Relaxed surfaces of ZrHfO4 (P21)

Miller indices refer to the conventional cell with roughly a = 5.0 Å, b = 5.1 Å, c = 5.2 Å, beta = 90.1°. A slab's termination, or an adsorbate's site, needn't be the most stable one. Unless it was free, the lattice is the bulk crystal's, which may come from another functional.

A (111) slab (16 Hf, 64 O and 16 Zr atoms), relaxed in r2SCAN with the first 40 atoms held:
96
Lattice="7.2996 0 0 0.3043 12.5019 0 0 0 26.8443" pbc="T T F"
O 4.96 0.533 11.305
O 2.942 2.955 11.255
O 1.463 6.784 11.305
O 6.744 9.206 11.255
O 6.75 3.911 11.657
O 3.252 10.162 11.657
Zr 4.918 2.657 12.079
Zr 1.42 8.908 12.079
Hf 1.148 2.722 12.179
Hf 4.95 8.973 12.179
O 1.469 0.608 12.34
Hf 7.065 5.909 12.264
O 5.27 6.859 12.34
Hf 3.567 12.16 12.264
Zr 3.295 5.983 12.358
Zr 7.097 12.234 12.358
O 1.601 4.805 12.905
O 5.403 11.056 12.905
O 6.611 1.762 13.02
O 3.114 8.013 13.02
O 4.363 4.294 13.16
O 0.866 10.545 13.16
O 3.849 1.357 13.422
O 0.352 7.607 13.422
O 6.744 5.08 14.216
O 3.246 11.331 14.216
O 1.463 2.658 14.266
O 5.264 8.909 14.266
O 3.252 6.037 14.618
O 7.054 12.288 14.618
Zr 1.42 4.782 15.04
Zr 5.222 11.033 15.04
Hf 4.95 4.847 15.14
Hf 1.452 11.098 15.14
Hf 7.065 1.783 15.225
Hf 3.567 8.034 15.225
Zr 3.295 1.858 15.319
O 5.27 2.733 15.301
Zr 7.097 8.109 15.319
O 1.773 8.984 15.301
O 0.281 2.523 7.943
O 6.285 0.291 8.351
O 4.978 4.663 8.372
O 2.99 7.009 8.38
O 1.527 10.905 8.363
O 3.066 1.804 8.519
O 6.839 8.041 8.558
Zr 0.851 0.772 8.861
O 5.094 10.778 9.021
O 1.512 4.725 9.124
Zr 4.853 6.734 9.159
Hf 4.581 0.616 9.287
Hf 3.351 3.74 9.275
Zr 6.859 3.743 9.278
Hf 1.165 6.892 9.27
Hf 7.1 10.073 9.289
Zr 3.171 10.226 9.491
O 5.121 2.617 9.94
O 1.586 8.921 9.979
O 6.68 5.914 10.051
O 3.121 12.202 10.093
O 4.343 8.397 10.243
O 0.467 2.023 10.364
O 3.859 5.437 10.518
O 0.293 11.635 10.526
O 1.656 0.621 15.849
O 5.361 6.939 15.901
O 3.135 3.885 15.992
O 0.987 6.438 16.111
O 6.815 10.086 16.062
O 4.48 0.2 16.151
O 4.03 9.897 16.347
O 0.361 3.509 16.374
O 6.815 1.069 17.153
O 5.32 4.744 17.176
O 3.227 7.519 17.298
O 1.489 11.039 17.35
O 7.094 7.998 17.507
O 3.191 1.881 17.603
Zr 1.538 0.666 17.967
Hf 5.025 0.696 18.081
Hf 3.73 3.945 18.133
Hf 1.403 6.808 18.073
Zr 5.237 6.851 18.108
Zr 3.373 9.896 18.24
Hf 7.211 9.946 18.156
Zr 7.172 3.768 18.298
O 1.826 4.777 18.252
O 3.533 11.931 18.681
O 5.287 2.675 18.842
O 5.098 8.954 18.785
O 6.355 11.612 18.811
O 6.968 5.843 18.877
O 1.623 8.961 18.97
O 0.91 2.204 19.071
O 4.097 5.656 19.191

A (102) slab (10 Hf, 40 O and 10 Zr atoms), relaxed in r2SCAN:
60
Lattice="5.0784 0 0 0 11.3958 0 0 0 25.9243" pbc="T T F"
O 0.091 3.401 7.384
O 0.38 9.238 7.379
Hf 1.129 4.919 8.048
O 4.991 6.517 8.144
Zr 4.292 10.597 8.179
O 2.396 6.638 8.332
O 0.353 0.82 8.351
O 2.912 0.871 8.491
Hf 4.094 2.487 8.805
O 2.861 4.151 8.774
Zr 1.157 8.156 8.879
O 2.898 9.425 9.085
O 0.337 4.652 9.849
Zr 3.715 6.045 9.762
O 0.293 10.093 9.901
Hf 1.49 0.563 10.054
O 0.135 2.155 10.482
O 5.014 7.543 10.552
O 2.65 2.221 10.755
O 2.468 7.591 10.801
Hf 3.743 9.22 11.099
O 3.113 11.149 11.146
O 3.042 4.925 11.426
Zr 1.334 3.737 11.453
O 0.635 0.348 12.107
Zr 3.907 1.448 12.242
O 0.503 5.47 12.458
Hf 1.261 7.341 12.488
O 0.021 9.032 12.689
O 2.562 9.136 12.939
O 0.023 3.047 12.985
O 2.56 3.151 13.235
Hf 3.8 4.842 13.436
O 3.042 6.713 13.466
Zr 1.368 10.734 13.682
O 3.174 0.439 13.817
O 0.502 7.257 14.498
Zr 3.874 8.446 14.472
O 0.574 1.034 14.779
Hf 1.203 2.962 14.826
O 5.007 4.591 15.123
O 0.11 9.961 15.169
O 2.474 4.64 15.373
O 2.675 10.028 15.442
Hf 4.029 0.224 15.871
O 2.832 2.09 16.024
O 2.876 7.531 16.076
Zr 1.176 6.138 16.162
O 0.359 2.758 16.839
Zr 3.697 4.027 17.045
Hf 1.555 9.695 17.12
O 0.322 8.032 17.15
O 0.373 11.312 17.434
O 4.935 5.545 17.592
O 2.892 11.363 17.574
Zr 1.753 1.586 17.745
O 2.452 5.666 17.78
Hf 3.668 7.264 17.876
O 2.919 2.945 18.545
O 2.631 8.782 18.54

A (111) slab (8 Hf, 32 O and 8 Zr atoms), relaxed in r2SCAN with the first 21 atoms held:
48
Lattice="7.163 0 0 3.5644 6.3702 0 0 0 26.0506" pbc="T T F"
O 3.481 1.43 10.863
Zr 7.245 5.589 11.285
Hf 5.348 2.331 11.385
O 7.349 1.579 11.546
Hf 1.892 2.681 11.471
Zr 3.55 5.797 11.564
O 3.752 3.744 12.111
O 5.289 0.26 12.226
O 5.546 5.905 12.367
O 7.859 4.022 12.628
O 2.458 1.996 13.422
O 5.557 2.574 13.472
O 3.483 5.786 13.824
Zr 3.683 3.574 14.246
Hf 1.785 0.316 14.346
Hf 5.492 0.666 14.432
Zr 7.151 3.783 14.525
O 7.351 5.934 14.507
O 7.352 1.729 15.072
O 5.291 4.615 15.187
O 9.147 3.89 15.328
O 2.021 0.295 7.549
O 9.692 6.011 7.472
O 7.158 3.563 7.684
O 3.797 3.499 8.12
Zr 7.249 1.07 8.317
Hf 8.923 4.406 8.427
Hf 5.571 4.675 8.473
Zr 3.461 1.44 8.698
O 7.355 5.775 9.126
O 1.693 2.328 9.242
O 5.524 1.605 9.285
O 4.269 5.982 9.61
O 6.001 4.015 10.35
O 9.157 4.597 10.423
O 4.248 2.022 15.502
O 2.065 0.553 16.327
O 9.553 6.355 16.302
O 7.093 3.788 16.722
Hf 8.943 4.608 17.287
Zr 7.298 1.513 17.374
O 3.819 3.97 17.41
Hf 5.531 5.167 17.366
Zr 3.722 1.777 17.496
O 1.843 2.608 18.052
O 7.402 5.947 18.057
O 5.548 1.991 18.22
O 4.325 6.356 18.447

A (11-1) slab (16 Hf, 64 O and 16 Zr atoms), relaxed in r2SCAN with the first 40 atoms held:
96
Lattice="7.2958 0 0 -0.3045 12.5042 0 0 0 26.8483" pbc="T T F"
O 6.231 3.93 11.249
O 2.431 10.182 11.249
O 4.231 1.547 11.317
O 0.431 7.799 11.317
O 2.456 4.903 11.637
O 5.952 11.155 11.637
Hf 4.277 3.652 12.07
Hf 0.477 9.904 12.07
Zr 0.744 3.73 12.168
Zr 4.24 9.982 12.168
Zr 5.943 0.669 12.259
Zr 2.143 6.921 12.259
Hf 2.409 0.737 12.364
O 0.456 1.604 12.363
Hf 5.905 6.989 12.364
O 3.951 7.856 12.363
O 0.279 5.815 12.905
O 3.775 12.067 12.905
O 2.608 2.765 13.009
O 6.103 9.017 13.009
O 4.817 5.304 13.123
O 1.017 11.556 13.123
O 5.365 2.395 13.424
O 1.565 8.647 13.424
O 2.431 6.057 14.211
O 5.927 12.309 14.211
O 0.431 3.674 14.279
O 3.926 9.926 14.279
O 2.456 0.778 14.599
O 5.952 7.03 14.599
Hf 0.477 5.779 15.032
Hf 3.973 12.031 15.032
Zr 4.24 5.857 15.13
Zr 0.439 12.109 15.13
Zr 2.143 2.796 15.221
Zr 5.638 9.048 15.221
Hf 5.905 2.864 15.326
O 3.951 3.731 15.325
Hf 2.105 9.116 15.326
O 0.151 9.983 15.325
O 5.136 9.737 7.957
O 2.701 1.702 8.363
O 4.125 5.696 8.356
O 6.368 7.445 8.365
O 0.375 11.911 8.38
O 6.182 2.778 8.548
O 2.347 9.034 8.504
Hf 4.513 8.037 8.86
O 0.649 5.53 9.012
Hf 0.839 1.477 9.185
Zr 4.529 1.648 9.246
Zr 5.888 4.88 9.247
O 3.919 11.938 9.158
Zr 0.796 7.842 9.266
Zr 2.038 10.999 9.25
Hf 5.842 10.984 9.299
Hf 2.536 4.987 9.517
O 0.259 9.87 9.937
O 4.102 3.686 9.963
O 6.339 0.66 10.054
O 2.594 6.962 10.098
O 1.358 3.148 10.212
O 4.927 9.256 10.362
O 1.844 0.212 10.516
O 5.401 6.379 10.542
O 3.716 7.884 15.845
O 0.318 1.706 15.898
O 2.29 11.14 15.985
O 4.719 1.192 16.088
O 6.198 4.835 16.05
O 0.914 7.459 16.114
O 1.686 4.689 16.355
O 5.061 10.795 16.374
O 5.85 8.274 17.146
O 0.089 12.031 17.185
O 2.453 2.251 17.275
O 4.216 5.819 17.37
O 5.918 2.746 17.517
O 2.197 9.125 17.588
Hf 3.835 7.926 17.944
Hf 0.468 1.622 18.081
Zr 4.288 1.556 18.085
Zr 0.363 7.959 18.07
Hf 2.332 4.674 18.231
Zr 5.789 4.703 18.172
Zr 1.679 11.228 18.159
Hf 5.524 11.039 18.289
O 3.614 12.021 18.266
O 2.195 6.684 18.687
O 0.651 3.677 18.781
O 6.686 6.342 18.833
O 0.073 9.955 18.823
O 6.068 0.595 18.874
O 4.042 3.72 18.955
O 4.484 9.467 19.03
O 1.66 0.453 19.179

A (10-2) slab (10 Hf, 40 O and 10 Zr atoms), relaxed in r2SCAN:
60
Lattice="5.0784 0 0 0 11.3909 0 0 0 25.8936" pbc="T T F"
O 2.659 0.254 7.332
O 2.866 5.828 7.382
Zr 3.682 10.099 7.986
O 2.457 8.517 8.132
Hf 1.749 4.463 8.205
O 2.917 2.856 8.325
O 4.942 8.357 8.327
O 0.408 2.776 8.458
O 0.355 10.84 8.729
Zr 1.586 1.146 8.776
Hf 3.682 6.881 8.876
O 0.281 5.56 9.072
Hf 1.174 9.008 9.731
O 2.868 10.421 9.817
O 2.799 4.98 9.882
Zr 4.054 3.104 10.021
O 2.696 1.515 10.476
O 2.461 7.52 10.522
O 0.126 1.413 10.736
O 4.995 7.451 10.773
O 0.604 3.88 11.136
Zr 1.186 5.833 11.105
O 0.472 10.09 11.379
Hf 3.872 11.318 11.423
O 3.165 3.338 12.108
Hf 1.387 2.22 12.206
O 3.051 9.608 12.436
Zr 3.786 7.722 12.478
O 2.545 6.037 12.705
O 2.548 0.627 12.941
O 0.009 5.898 12.953
O 0.005 0.488 13.188
Zr 1.247 10.195 13.416
O 0.512 8.308 13.458
Hf 3.926 4.305 13.688
O 0.626 3.188 13.785
Hf 1.333 6.598 14.47
O 3.011 7.826 14.514
Zr 3.726 0.692 14.789
O 3.143 2.645 14.757
O 2.456 10.465 15.121
O 2.665 5.113 15.157
O 0.157 5.01 15.417
O 5 10.396 15.371
Zr 1.514 3.422 15.872
O 0.259 1.546 16.012
O 0.328 7.496 16.077
Hf 3.713 8.909 16.163
O 2.821 0.965 16.822
Hf 1.142 11.035 17.018
Zr 4.125 5.379 17.118
O 2.894 7.076 17.164
O 2.947 3.75 17.436
O 0.378 3.669 17.569
O 2.403 9.559 17.566
Hf 4.289 2.062 17.688
O 4.996 9.399 17.762
Zr 1.142 7.818 17.907
O 0.326 0.697 18.511
O 0.12 6.271 18.561
